Relaxed structures from a DFT study of interstitial Ni inside the layer in free-standing monolayer 1T-SnS2

They can include metastable forms and reference structures, such as a clean host or a free molecule. Learned potentials proposed many of the starting structures, and made any amorphous part.

A slab (NiS72Sn36, charge +1, net moment 1 μB), relaxed in HSE06:
109
Lattice="21.9573 0 0 -10.9787 19.0156 0 0 0 19" pbc="T T F"
Ni 10.815 18.921 7.861
S 5.461 1.043 8.043
S 9.13 1.05 8.032
S 12.784 1.059 8.024
S 16.426 1.076 8
S 20.003 1.203 7.953
S 3.633 4.21 8.043
S 7.302 4.217 8.028
S 10.959 4.222 8.034
S 14.609 4.237 8.033
S 18.261 4.271 8.04
S 5.473 7.383 8.032
S 9.135 7.382 8.034
S 12.794 7.388 8.048
S 7.308 10.544 8.024
S 10.973 10.535 8.033
S 3.649 10.558 8.034
S 1.821 13.729 8.033
S 5.487 13.734 8.015
S 9.144 13.689 8.001
S 12.828 13.681 8.04
S 11.042 16.723 7.952
S -0.012 16.898 8.034
S 3.658 16.903 8.015
S 7.353 16.924 8.007
S 1.76 1.017 8.149
S -0.015 4.207 8.087
S -1.842 7.393 8.065
S 1.81 7.386 8.053
S 16.447 7.403 8.057
S 14.634 10.544 8.057
S -3.671 10.559 8.063
S -0.012 10.56 8.052
S -5.498 13.726 8.065
S -1.84 13.727 8.052
S -7.344 16.901 8.087
S -3.678 16.891 8.053
Sn 18.256 0.028 9.417
Sn 9.151 15.798 9.417
Sn 14.613 0.002 9.462
Sn 1.827 3.209 9.52
Sn 5.488 3.17 9.478
Sn 9.136 3.164 9.484
Sn 12.784 3.167 9.485
Sn 16.426 3.186 9.472
Sn 20.063 3.228 9.493
Sn 3.654 6.348 9.489
Sn 7.307 6.332 9.484
Sn 10.961 6.329 9.494
Sn 14.614 6.339 9.506
Sn -0.016 6.365 9.521
Sn 18.264 6.362 9.51
Sn -1.839 9.514 9.511
Sn 1.822 9.515 9.497
Sn 5.478 9.503 9.481
Sn 9.134 9.49 9.485
Sn 12.796 9.489 9.505
Sn 16.455 9.502 9.516
Sn 10.971 12.634 9.472
Sn 14.641 12.638 9.51
Sn -3.66 12.668 9.511
Sn -0.004 12.676 9.498
Sn 3.652 12.676 9.477
Sn 7.307 12.656 9.462
Sn -5.475 15.821 9.521
Sn -1.828 15.838 9.497
Sn 1.824 15.842 9.477
Sn 5.478 15.841 9.459
Sn 12.826 15.763 9.493
Sn -7.287 18.996 9.52
Sn -3.655 19.007 9.489
Sn -0.011 19.01 9.482
Sn 0.049 0.03 10.289
S 3.627 2.095 10.938
S 7.296 2.104 10.934
S 10.961 2.103 10.935
S 14.626 2.105 10.925
S 18.279 2.103 10.911
S 5.469 5.268 10.934
S 9.126 5.27 10.938
S 12.786 5.27 10.946
S 7.301 8.443 10.935
S 10.956 8.44 10.946
S 3.652 8.452 10.941
S 1.832 11.626 10.943
S 5.486 11.625 10.925
S 9.135 11.615 10.926
S 0.004 14.791 10.943
S 3.665 14.794 10.923
S 7.329 14.799 10.893
S 10.96 14.781 10.911
S -1.834 17.954 10.941
S 1.831 17.956 10.925
S 5.501 17.965 10.893
S -1.851 5.292 10.965
S 1.822 5.294 10.964
S 16.446 5.273 10.952
S 14.621 8.443 10.964
S -3.67 8.453 10.968
S -0.005 8.461 10.965
S -5.494 11.613 10.968
S -1.83 11.622 10.961
S 12.789 11.608 10.952
S -7.322 14.768 10.965
S -3.655 14.782 10.965
S -5.484 17.949 10.964
S 9.037 17.896 11.03
S -0.04 2.274 11.139
S -9.03 17.846 11.139

A slab (NiS72Sn36, net moment 2 μB), relaxed in HSE06:
109
Lattice="21.9573 0 0 -10.9787 19.0156 0 0 0 19" pbc="T T F"
S 19.988 1.201 7.917
S 11.034 16.707 7.917
Ni 10.897 18.966 7.875
S 1.894 1.095 7.963
S 5.496 1.053 7.997
S 9.15 1.056 8
S 12.799 1.061 7.997
S 16.45 1.07 7.995
S -0.012 4.222 8.034
S 3.66 4.233 7.997
S 7.323 4.228 7.995
S 10.975 4.227 8.006
S 14.627 4.237 8.007
S 18.281 4.262 8.021
S -1.828 7.403 8.021
S 1.82 7.401 8.006
S 5.49 7.396 7.999
S 9.148 7.392 8.006
S 12.808 7.395 8.017
S 16.461 7.406 8.022
S 10.983 10.548 8.008
S -3.66 10.564 8.022
S -0.001 10.567 8.012
S 3.659 10.565 7.998
S 7.319 10.554 7.997
S 14.644 10.553 8.024
S -5.482 13.731 8.023
S -1.829 13.732 8.013
S 1.829 13.733 7.999
S 5.489 13.739 7.988
S 9.153 13.711 7.996
S 12.832 13.7 8.023
S -7.328 16.893 8.035
S -3.66 16.891 8.008
S 0 16.902 7.999
S 3.664 16.9 7.988
S 7.35 16.92 8.003
Sn 3.66 0.001 9.444
Sn 7.323 0 9.449
Sn 10.978 0 9.45
Sn 14.631 0.005 9.439
Sn 18.291 0.021 9.432
Sn 1.832 3.17 9.444
Sn 5.494 3.172 9.437
Sn 3.662 6.342 9.447
Sn 5.489 9.507 9.449
Sn 3.663 12.68 9.444
Sn 7.32 12.668 9.44
Sn 1.834 15.848 9.444
Sn 5.49 15.847 9.442
Sn 9.164 15.83 9.433
Sn 9.146 3.168 9.453
Sn 12.802 3.171 9.457
Sn 16.452 3.183 9.451
Sn 20.106 3.199 9.476
Sn 7.317 6.337 9.453
Sn 10.975 6.336 9.462
Sn 14.632 6.341 9.472
Sn 0 6.354 9.474
Sn 18.285 6.354 9.473
Sn -5.49 9.507 9.476
Sn -1.828 9.513 9.468
Sn 1.833 9.513 9.455
Sn 9.147 9.501 9.457
Sn 12.807 9.501 9.473
Sn -3.655 12.676 9.469
Sn 0.004 12.68 9.459
Sn 10.982 12.656 9.453
Sn 14.645 12.658 9.476
Sn -5.476 15.839 9.476
Sn -1.824 15.846 9.457
Sn 12.824 15.812 9.478
Sn 21.955 -0.002 10.329
S 3.654 2.11 10.89
S 7.314 2.118 10.899
S 10.974 2.11 10.904
S 14.632 2.117 10.902
S 18.287 2.114 10.905
S -1.839 5.302 10.924
S 1.839 5.285 10.9
S 5.491 5.276 10.898
S 9.143 5.279 10.906
S 12.8 5.278 10.914
S 16.454 5.281 10.922
S 7.315 8.449 10.904
S 10.971 8.445 10.914
S 14.634 8.449 10.927
S -3.66 8.459 10.926
S 0.006 8.462 10.919
S 3.663 8.454 10.901
S -5.482 11.616 10.927
S -1.823 11.624 10.918
S 1.839 11.626 10.904
S 5.49 11.621 10.894
S 9.149 11.613 10.903
S 12.8 11.608 10.924
S -7.307 14.771 10.926
S -3.647 14.789 10.921
S 0.009 14.795 10.905
S 3.665 14.793 10.895
S 7.322 14.782 10.88
S 10.974 14.779 10.907
S -5.483 17.967 10.902
S -1.826 17.961 10.903
S 1.831 17.96 10.894
S 5.485 17.966 10.88
S -0.007 2.348 11.124
S -8.949 17.836 11.125
S 8.93 17.833 11.103

A slab (NiS72Sn36, charge +2), relaxed in rev-vdW-DF2:
109
Lattice="22.0974 0 0 -11.0487 19.1369 0 0 0 19" pbc="T T F"
S 16.443 1.183 7.658
S 9.245 13.648 7.658
S 5.534 13.797 7.717
S 3.667 17.031 7.717
S 7.418 17.041 7.664
S 9.164 1.061 7.844
S 12.834 1.087 7.776
S 20.238 1.268 7.832
S 11.018 4.256 7.825
S 14.698 4.301 7.816
S 5.501 7.405 7.844
S 9.195 7.414 7.825
S 12.885 7.439 7.847
S 3.674 10.61 7.814
S 7.358 10.571 7.776
S 11.074 10.578 7.816
S 1.832 13.816 7.792
S 11.217 16.894 7.832
S -0.023 17.014 7.814
S 5.447 1.039 7.949
S 3.623 4.197 7.949
S 7.333 4.234 7.854
S 18.407 4.313 7.873
S -1.833 7.435 7.92
S 1.82 7.419 7.908
S 16.568 7.462 7.876
S -3.681 10.633 7.891
S -0.005 10.622 7.867
S 14.746 10.617 7.876
S -5.526 13.833 7.92
S -1.852 13.822 7.867
S 12.938 13.784 7.873
S -3.714 17.003 7.908
S 0.01 4.219 8.042
S -7.39 17.036 8.042
S 1.546 0.893 8.371
Ni 10.618 18.889 8.39
Sn 18.252 0.13 9.016
Sn 9.239 15.741 9.016
Sn 5.533 15.953 9.143
Sn 14.68 0.013 9.21
Sn 7.351 12.707 9.21
Sn 11.044 -0.001 9.3
Sn 9.202 3.19 9.331
Sn 12.859 3.201 9.296
Sn 16.507 3.254 9.293
Sn 7.363 6.374 9.331
Sn 11.036 6.372 9.327
Sn 14.705 6.396 9.348
Sn 9.202 9.536 9.296
Sn 12.892 9.537 9.348
Sn 1.848 9.593 9.35
Sn 5.521 9.565 9.3
Sn 11.072 12.669 9.292
Sn 0.013 12.766 9.329
Sn 3.689 12.766 9.256
Sn -1.817 15.941 9.35
Sn 1.851 15.948 9.256
Sn 5.543 3.2 9.376
Sn 20.155 3.289 9.439
Sn -0.009 6.441 9.447
Sn 3.694 6.415 9.378
Sn 18.379 6.431 9.381
Sn -5.525 9.568 9.376
Sn -1.839 9.592 9.38
Sn -3.661 12.749 9.38
Sn 14.758 12.701 9.381
Sn 12.926 15.81 9.438
Sn -5.475 15.909 9.447
Sn -3.646 19.128 9.378
Sn 1.85 3.311 9.554
Sn -7.255 19.084 9.554
S 9.381 18.174 10.139
S 7.427 14.928 10.612
S 5.593 18.104 10.612
Sn 0.46 0.266 10.699
S 14.72 2.105 10.746
S 5.543 11.728 10.746
S 9.184 11.696 10.745
S 3.746 14.921 10.703
S 1.88 18.074 10.746
S 7.361 2.122 10.85
S 11.046 2.116 10.796
S 18.337 2.085 10.759
S 5.518 5.314 10.85
S 9.193 5.308 10.816
S 12.871 5.3 10.813
S 16.545 5.316 10.836
S 3.703 8.545 10.834
S 7.356 8.508 10.796
S 11.026 8.496 10.813
S 1.878 11.732 10.801
S 12.877 11.671 10.836
S 10.974 14.838 10.758
S 0.05 14.897 10.8
S -1.797 18.071 10.834
S 3.65 2.107 10.947
S -1.874 5.361 10.924
S -3.684 8.523 10.875
S 14.72 8.499 10.851
S 0.01 8.557 10.887
S -5.509 11.685 10.874
S -1.813 11.711 10.855
S -7.343 14.834 10.923
S -3.633 14.867 10.887
S 1.871 5.416 10.959
S -5.422 18.049 10.959
S -0.056 2.503 11.342
S -8.909 17.837 11.342

A slab (NiS128Sn64, charge +2), relaxed in r2SCAN+rVV10:
193
Lattice="29.2413 0 0 -14.6207 25.3237 0 0 0 19" pbc="T T F"
S 23.644 1.174 7.688
S 12.839 19.889 7.688
S 9.16 20.032 7.733
S 7.307 23.241 7.733
S 11.023 23.246 7.694
S 16.423 1.068 7.835
S 20.059 1.089 7.79
S 18.249 4.243 7.846
S 21.897 4.281 7.837
S 5.482 13.706 7.845
S 9.137 13.689 7.834
S 12.799 13.683 7.845
S 10.973 16.827 7.789
S 14.656 16.823 7.837
S 3.657 16.88 7.827
S 7.318 16.869 7.8
S 1.826 20.051 7.827
S 5.488 20.051 7.78
S -0.01 23.218 7.846
S 3.647 23.227 7.801
S 9.109 1.049 7.903
S 12.772 1.057 7.867
S 27.383 1.268 7.85
S 7.283 4.205 7.903
S 10.944 4.214 7.879
S 14.6 4.225 7.862
S 25.576 4.291 7.895
S -1.819 7.386 7.948
S 5.463 7.364 7.903
S 9.122 7.371 7.879
S 12.779 7.378 7.871
S 16.434 7.39 7.873
S 20.086 7.409 7.877
S 23.746 7.42 7.896
S -0.001 10.545 7.911
S 3.647 10.54 7.888
S 7.301 10.533 7.867
S 10.959 10.531 7.862
S 14.617 10.537 7.872
S 18.271 10.549 7.887
S -3.654 10.555 7.906
S 21.925 10.56 7.896
S -5.482 13.718 7.895
S -1.826 13.716 7.886
S 1.827 13.712 7.868
S 16.459 13.691 7.877
S 20.108 13.707 7.896
S -7.307 16.882 7.906
S -3.655 16.884 7.886
S 0 16.882 7.858
S 18.299 16.855 7.896
S -1.833 20.05 7.868
S 16.504 20.004 7.895
S -9.134 20.056 7.948
S -5.489 20.051 7.911
S 14.79 23.081 7.851
S -3.67 23.212 7.889
S 5.413 1.033 7.986
S 3.601 4.171 7.986
S 1.809 7.369 7.953
S -7.335 23.206 7.953
S 0.009 4.194 8.069
S -10.984 23.235 8.069
S 1.539 0.889 8.372
Ni 14.162 25.059 8.391
Sn 25.432 0.126 9.037
Sn 12.825 21.962 9.037
Sn 9.142 22.16 9.148
Sn 21.874 0.018 9.209
Sn 10.952 18.935 9.209
Sn 7.311 18.992 9.234
Sn 5.482 22.159 9.234
Sn 14.62 -0.001 9.317
Sn 18.254 0.006 9.277
Sn 12.789 3.165 9.338
Sn 16.429 3.17 9.317
Sn 20.064 3.187 9.293
Sn 23.687 3.239 9.293
Sn 10.963 6.329 9.344
Sn 14.608 6.329 9.339
Sn 18.252 6.341 9.338
Sn 21.892 6.37 9.347
Sn 9.136 9.493 9.338
Sn 12.786 9.486 9.339
Sn 10.96 12.643 9.317
Sn 14.617 12.637 9.338
Sn 3.66 12.678 9.334
Sn 7.309 12.661 9.316
Sn -1.816 15.834 9.344
Sn 1.835 15.837 9.318
Sn 5.486 15.832 9.29
Sn 9.132 15.806 9.277
Sn 12.791 15.782 9.293
Sn 16.462 15.774 9.347
Sn 14.648 18.894 9.293
Sn 0.012 18.995 9.318
Sn 3.661 18.996 9.278
Sn -1.811 22.155 9.334
Sn 1.833 22.158 9.29
Sn 5.508 3.18 9.397
Sn 9.147 3.167 9.362
Sn 27.309 3.276 9.439
Sn 7.317 6.338 9.361
Sn 3.669 6.378 9.406
Sn 25.54 6.401 9.383
Sn -5.501 9.528 9.37
Sn -1.836 9.536 9.389
Sn 1.832 9.53 9.384
Sn 5.487 9.515 9.353
Sn 16.437 9.49 9.35
Sn 20.087 9.506 9.36
Sn 18.276 12.643 9.361
Sn -7.31 12.662 9.366
Sn -3.653 12.678 9.362
Sn 0.005 12.682 9.355
Sn -9.12 15.796 9.37
Sn -5.468 15.821 9.363
Sn 18.314 18.918 9.384
Sn -7.28 18.966 9.389
Sn -3.635 18.987 9.355
Sn 16.492 22.013 9.439
Sn -5.451 22.145 9.385
Sn -7.263 25.312 9.406
Sn -3.637 25.318 9.353
Sn -0.014 6.402 9.46
Sn -9.083 22.111 9.46
Sn 1.836 3.289 9.557
Sn -10.854 25.269 9.558
S 12.956 24.363 10.176
Sn 0.452 0.261 10.65
S 11.022 21.143 10.6
S 9.201 24.297 10.6
S 21.921 2.095 10.724
S 25.514 2.076 10.743
S 12.774 17.936 10.724
S 5.51 17.963 10.734
S 9.151 17.962 10.71
S 3.691 21.114 10.734
S 7.363 21.134 10.669
S 14.555 21.058 10.743
S 5.51 24.267 10.71
S 10.962 2.103 10.818
S 14.619 2.102 10.792
S 18.275 2.101 10.764
S 9.128 5.27 10.822
S 12.782 5.268 10.808
S 16.437 5.266 10.799
S 20.087 5.267 10.794
S 23.726 5.285 10.815
S 7.303 8.442 10.817
S 10.953 8.436 10.808
S 14.606 8.433 10.811
S 18.263 8.435 10.819
S 21.917 8.45 10.831
S -5.481 11.621 10.837
S -1.823 11.634 10.84
S 1.838 11.636 10.827
S 5.489 11.627 10.803
S 9.13 11.61 10.792
S 12.778 11.602 10.799
S 16.436 11.598 10.819
S 20.1 11.605 10.833
S -7.298 14.767 10.837
S -3.639 14.781 10.826
S 0.018 14.792 10.808
S 3.672 14.796 10.782
S 7.317 14.791 10.763
S 10.956 14.776 10.763
S 14.605 14.763 10.794
S 18.277 14.755 10.831
S -5.457 17.928 10.84
S -1.802 17.944 10.808
S 16.44 17.905 10.815
S 1.854 17.953 10.772
S -3.624 21.098 10.828
S 0.029 21.106 10.782
S -1.807 24.264 10.803
S 1.847 24.265 10.764
S 3.614 2.087 10.934
S 7.302 2.105 10.855
S -1.87 5.327 10.908
S 5.474 5.271 10.855
S -3.67 8.472 10.855
S -0.005 8.492 10.885
S 3.666 8.475 10.851
S -9.119 17.909 10.855
S -10.943 21.041 10.908
S -7.269 21.073 10.885
S -5.448 24.261 10.851
S 1.849 5.37 10.952
S -9.045 24.24 10.952
S -0.057 2.468 11.312
S -12.511 24.04 11.312

A slab (NiS72Sn36, charge +1, net moment 1 μB), relaxed in r2SCAN+rVV10:
109
Lattice="21.931 0 0 -10.9655 18.9928 0 0 0 19" pbc="T T F"
S 5.468 1.046 7.917
S 9.136 1.053 7.914
S 12.793 1.061 7.922
S 16.443 1.073 7.929
S 20.036 1.178 7.907
S 3.64 4.213 7.917
S 7.309 4.22 7.904
S 10.964 4.223 7.922
S 14.612 4.233 7.937
S 1.815 7.383 7.937
S 5.479 7.386 7.914
S 9.139 7.384 7.922
S 12.794 7.387 7.943
S 7.315 10.549 7.923
S 10.972 10.538 7.937
S -0.002 10.553 7.943
S 3.656 10.556 7.927
S -1.828 13.715 7.943
S 1.833 13.72 7.931
S 5.497 13.73 7.929
S 9.151 13.704 7.931
S 11.039 16.76 7.91
S -3.664 16.873 7.937
S 0.004 16.882 7.926
S 3.674 16.888 7.929
Ni 10.842 18.919 7.908
S 1.775 1.024 7.999
S -0.018 4.201 7.985
S 18.257 4.256 7.958
S -1.831 7.386 7.961
S 16.442 7.396 7.957
S 14.625 10.541 7.958
S -3.657 10.55 7.957
S -5.485 13.714 7.961
S 12.814 13.683 7.959
S -7.337 16.877 7.987
S 7.362 16.912 7.958
Sn 7.323 -0.002 9.383
Sn 10.966 0 9.387
Sn 14.608 0.006 9.391
Sn 18.247 0.026 9.395
Sn 1.837 3.195 9.409
Sn 5.493 3.171 9.365
Sn 9.137 3.166 9.379
Sn 12.782 3.169 9.396
Sn 16.421 3.187 9.404
Sn 20.058 3.225 9.439
Sn 3.66 6.343 9.383
Sn 7.31 6.33 9.379
Sn 10.96 6.328 9.398
Sn 14.61 6.336 9.42
Sn -0.002 6.358 9.427
Sn 18.257 6.357 9.43
Sn -5.484 9.496 9.429
Sn -1.825 9.507 9.42
Sn 1.831 9.507 9.401
Sn 5.483 9.497 9.388
Sn 9.135 9.485 9.396
Sn 12.792 9.484 9.42
Sn 7.309 12.648 9.392
Sn 10.97 12.627 9.405
Sn 14.634 12.632 9.43
Sn -3.645 12.659 9.42
Sn 0.007 12.666 9.406
Sn 3.658 12.665 9.395
Sn -5.459 15.812 9.428
Sn -1.817 15.826 9.401
Sn 1.832 15.829 9.394
Sn 5.481 15.826 9.403
Sn 9.146 15.789 9.397
Sn 12.823 15.757 9.441
Sn -7.279 18.986 9.41
Sn 0.023 0.013 10.315
S 3.643 2.103 10.849
S 7.298 2.109 10.841
S 5.475 5.266 10.841
S 10.956 2.107 10.853
S 14.615 2.109 10.865
S 18.269 2.111 10.879
S -1.833 5.299 10.904
S 1.836 5.284 10.873
S 9.125 5.268 10.851
S 12.781 5.27 10.871
S 16.439 5.276 10.89
S 3.658 8.441 10.858
S 7.302 8.434 10.854
S 10.954 8.433 10.872
S 14.616 8.438 10.893
S -3.652 8.451 10.897
S 0.009 8.455 10.886
S -5.473 11.605 10.897
S -1.817 11.613 10.884
S 1.837 11.613 10.868
S 5.485 11.609 10.858
S 9.134 11.602 10.866
S 12.788 11.598 10.891
S -7.292 14.755 10.906
S -3.639 14.773 10.886
S 0.01 14.778 10.868
S 3.663 14.777 10.865
S 7.319 14.772 10.861
S 10.963 14.765 10.881
S -5.471 17.941 10.873
S -1.826 17.941 10.857
S 1.83 17.94 10.858
S 5.488 17.946 10.86
S -0.013 2.29 11.095
S -8.988 17.837 11.096
S 8.999 17.857 11.061

A slab (NiS72Sn36, charge +1, net moment 1 μB), relaxed in rev-vdW-DF2:
109
Lattice="22.0974 0 0 -11.0487 19.1369 0 0 0 19" pbc="T T F"
S 20.045 1.213 7.88
S 11.071 16.756 7.883
S 7.422 17.043 7.932
S 5.55 1.081 8.047
S 9.206 1.073 8.04
S 12.851 1.075 8.024
S 16.466 1.088 7.98
S 3.711 4.267 8.047
S 11.043 4.259 8.047
S 14.707 4.27 8.031
S 18.388 4.286 8.018
S -1.841 7.443 8.035
S 1.848 7.444 8.04
S 5.532 7.437 8.039
S 9.209 7.435 8.047
S 12.885 7.44 8.047
S 16.561 7.451 8.04
S -3.687 10.63 8.037
S -0.002 10.63 8.029
S 3.686 10.627 8.025
S 7.356 10.593 8.024
S 11.051 10.603 8.032
S 14.732 10.619 8.041
S 9.175 13.716 7.981
S -5.525 13.823 8.037
S -1.845 13.822 8.03
S 1.835 13.818 8.016
S 5.529 13.818 8.002
S 12.905 13.783 8.02
S -3.679 17.017 8.041
S -0.003 17.017 8.025
S 3.682 17.017 8.002
S 1.862 1.075 8.141
S 0.033 4.251 8.056
S 7.375 4.259 8.051
S -7.352 17.041 8.058
Ni 9.664 18.34 8.47
Sn 18.271 0.067 9.437
Sn 9.193 15.79 9.438
Sn 7.399 0.003 9.531
Sn 11.04 0.002 9.521
Sn 14.675 0.01 9.496
Sn 5.557 3.209 9.547
Sn 9.216 3.196 9.539
Sn 12.876 3.198 9.528
Sn 16.538 3.223 9.501
Sn 20.227 3.221 9.485
Sn -0.001 6.401 9.523
Sn 3.701 6.408 9.53
Sn 7.375 6.384 9.539
Sn 11.049 6.38 9.54
Sn 14.722 6.389 9.533
Sn 18.401 6.397 9.517
Sn -5.526 9.569 9.528
Sn -1.844 9.574 9.519
Sn 1.839 9.576 9.516
Sn 5.521 9.56 9.521
Sn 9.207 9.553 9.529
Sn 12.894 9.556 9.534
Sn 7.346 12.705 9.497
Sn 11.06 12.712 9.503
Sn 14.74 12.739 9.518
Sn -3.68 12.754 9.519
Sn -0.005 12.756 9.511
Sn 3.671 12.753 9.496
Sn -5.507 15.937 9.525
Sn -1.837 15.942 9.517
Sn 1.831 15.941 9.496
Sn 5.496 15.932 9.474
Sn 12.902 15.908 9.488
Sn 3.785 0.012 9.552
Sn 1.902 3.273 9.551
Sn 0.298 0.173 9.908
S 9.202 18.071 10.848
S 3.703 2.139 11.037
S 7.378 2.124 11.026
S 11.051 2.122 11.018
S 14.729 2.124 10.996
S 18.39 2.118 10.969
S -1.846 5.307 10.996
S 5.528 5.329 11.025
S 9.209 5.318 11.027
S 12.891 5.315 11.021
S 16.57 5.317 11.008
S 1.857 5.358 11.03
S -3.679 8.507 11.01
S -0.002 8.512 11.009
S 3.682 8.522 11.013
S 7.362 8.511 11.018
S 11.048 8.507 11.021
S 14.734 8.507 11.022
S -5.522 11.698 11.011
S -1.839 11.697 11.005
S 1.843 11.701 10.996
S 5.515 11.701 10.995
S 9.203 11.694 10.997
S 12.889 11.692 11.01
S -7.376 14.885 10.999
S -3.678 14.88 11.01
S 0.006 14.883 10.997
S 3.686 14.887 10.978
S 7.351 14.891 10.952
S 11.028 14.868 10.972
S -5.481 18.068 11.032
S -1.827 18.066 11.013
S 1.842 18.064 10.994
S 5.523 18.059 10.951
S -0.005 2.267 11.119
S -9.089 18.001 11.12

A slab (NiS128Sn64, charge +1, net moment 1 μB), relaxed in r2SCAN+rVV10:
193
Lattice="29.2413 0 0 -14.6207 25.3237 0 0 0 19" pbc="T T F"
S 27.183 1.228 7.892
S 14.654 22.927 7.894
S 11.016 23.243 7.95
S 23.636 1.094 8.005
S 12.765 19.922 8.007
S 5.473 20.043 8.049
S 9.14 20.036 8.027
S 7.3 23.221 8.027
S 5.523 1.076 8.108
S 9.156 1.066 8.117
S 12.791 1.065 8.116
S 16.426 1.068 8.1
S 20.049 1.074 8.067
S 0.032 4.226 8.103
S 3.693 4.245 8.106
S 7.33 4.232 8.124
S 10.972 4.228 8.131
S 14.614 4.23 8.128
S 18.255 4.236 8.112
S 21.894 4.251 8.082
S 25.551 4.27 8.062
S -1.828 7.395 8.095
S 1.838 7.393 8.105
S 5.501 7.397 8.115
S 9.148 7.388 8.13
S 12.794 7.387 8.138
S 16.44 7.391 8.135
S 20.086 7.399 8.121
S 23.739 7.408 8.102
S 7.318 10.546 8.114
S 10.97 10.541 8.128
S 14.62 10.543 8.135
S 18.27 10.549 8.133
S -3.662 10.555 8.107
S 0 10.553 8.101
S 3.661 10.551 8.104
S 21.921 10.556 8.122
S -5.488 13.715 8.113
S -1.832 13.715 8.1
S 1.826 13.713 8.092
S 5.485 13.709 8.091
S 9.138 13.692 8.1
S 12.796 13.692 8.112
S 16.451 13.697 8.122
S 20.102 13.707 8.123
S 10.955 16.827 8.068
S 14.628 16.836 8.084
S -7.312 16.877 8.11
S -3.659 16.881 8.101
S -0.005 16.88 8.087
S 3.651 16.876 8.073
S 7.311 16.868 8.066
S 18.284 16.856 8.105
S -9.131 20.044 8.099
S -5.482 20.049 8.104
S -1.832 20.049 8.094
S 1.819 20.048 8.074
S 16.473 19.994 8.065
S -10.945 23.238 8.105
S -7.299 23.219 8.108
S -3.653 23.219 8.107
S -0.007 23.22 8.093
S 3.642 23.222 8.066
S 1.865 1.077 8.173
Ni 13.29 24.556 8.42
Sn 25.441 0.075 9.423
Sn 12.785 21.995 9.424
Sn 18.248 0.003 9.548
Sn 21.866 0.011 9.505
Sn 23.713 3.205 9.522
Sn 27.377 3.207 9.5
Sn 5.476 15.824 9.542
Sn 9.127 15.802 9.548
Sn 10.942 18.931 9.506
Sn 14.632 18.934 9.524
Sn 3.646 18.988 9.531
Sn 7.294 18.982 9.509
Sn 9.109 22.142 9.468
Sn 16.466 22.107 9.503
Sn 1.821 22.154 9.543
Sn 5.465 22.15 9.509
Sn 3.764 0.011 9.579
Sn 7.357 0.002 9.579
Sn 10.982 0 9.583
Sn 14.616 0.001 9.572
Sn 5.522 3.189 9.591
Sn 9.158 3.174 9.596
Sn 12.797 3.169 9.597
Sn 16.437 3.17 9.585
Sn 20.076 3.178 9.56
Sn 1.891 3.255 9.577
Sn 7.327 6.345 9.595
Sn 10.973 6.336 9.605
Sn 14.619 6.334 9.606
Sn 18.265 6.338 9.595
Sn -3.675 6.36 9.553
Sn -0.001 6.36 9.561
Sn 3.68 6.371 9.577
Sn 21.912 6.352 9.575
Sn -5.491 9.51 9.58
Sn -1.831 9.511 9.567
Sn 1.83 9.513 9.569
Sn 5.491 9.512 9.58
Sn 9.143 9.499 9.596
Sn 12.794 9.494 9.606
Sn 16.446 9.495 9.607
Sn 20.097 9.503 9.597
Sn 14.621 12.649 9.595
Sn -7.31 12.662 9.589
Sn -3.656 12.667 9.574
Sn -0.001 12.669 9.564
Sn 3.654 12.668 9.562
Sn 7.308 12.658 9.571
Sn 10.964 12.65 9.585
Sn 18.278 12.654 9.598
Sn -9.131 15.814 9.582
Sn -5.479 15.825 9.575
Sn -1.828 15.828 9.563
Sn 1.824 15.828 9.55
Sn 12.79 15.798 9.562
Sn 16.456 15.801 9.577
Sn -10.951 18.962 9.557
Sn -7.3 18.984 9.57
Sn -3.65 18.989 9.567
Sn -0.002 18.99 9.551
Sn -9.113 22.144 9.565
Sn -5.468 22.153 9.573
Sn -1.824 22.155 9.564
Sn 0.299 0.173 9.906
S 12.789 24.267 10.79
S 10.955 21.111 10.926
S 9.14 24.256 10.926
S 3.669 2.119 11.048
S 18.274 2.101 11.033
S 21.925 2.104 10.996
S 25.561 2.101 10.957
S -1.836 5.266 11.006
S 1.841 5.314 11.046
S 20.103 5.271 11.044
S 23.752 5.275 11.021
S -3.653 8.442 11.036
S -0.002 8.447 11.035
S 3.657 8.46 11.046
S -5.477 11.61 11.05
S -1.825 11.61 11.037
S 1.827 11.615 11.034
S 5.479 11.619 11.04
S -3.65 14.775 11.039
S 0.003 14.777 11.027
S 3.655 14.781 11.019
S 7.302 14.781 11.022
S 10.956 14.776 11.034
S 14.616 14.774 11.045
S -9.136 17.939 11.039
S -5.478 17.938 11.039
S -1.822 17.938 11.028
S 1.832 17.94 11.012
S 5.485 17.946 10.995
S 9.126 17.943 10.99
S 12.784 17.936 10.997
S 16.443 17.933 11.023
S -10.978 21.102 11.01
S -7.307 21.099 11.039
S -3.648 21.098 11.036
S 0.008 21.098 11.021
S 3.664 21.101 10.995
S 7.319 21.108 10.963
S 14.599 21.086 10.959
S -9.098 24.262 11.049
S -5.465 24.262 11.049
S -1.818 24.26 11.042
S 1.831 24.258 11.023
S 5.481 24.256 10.99
S 7.322 2.108 11.055
S 10.972 2.104 11.06
S 14.623 2.102 11.054
S -0.014 2.244 11.106
S 5.486 5.288 11.054
S 9.14 5.278 11.067
S 12.794 5.273 11.071
S 16.449 5.271 11.064
S 10.963 8.444 11.071
S 14.62 8.441 11.075
S 18.277 8.441 11.069
S 21.933 8.444 11.054
S 7.307 8.45 11.059
S 9.131 11.613 11.053
S 12.788 11.61 11.064
S 16.448 11.608 11.069
S 20.107 11.609 11.065
S -7.305 14.775 11.051
S 18.278 14.772 11.056
S -12.684 24.191 11.108
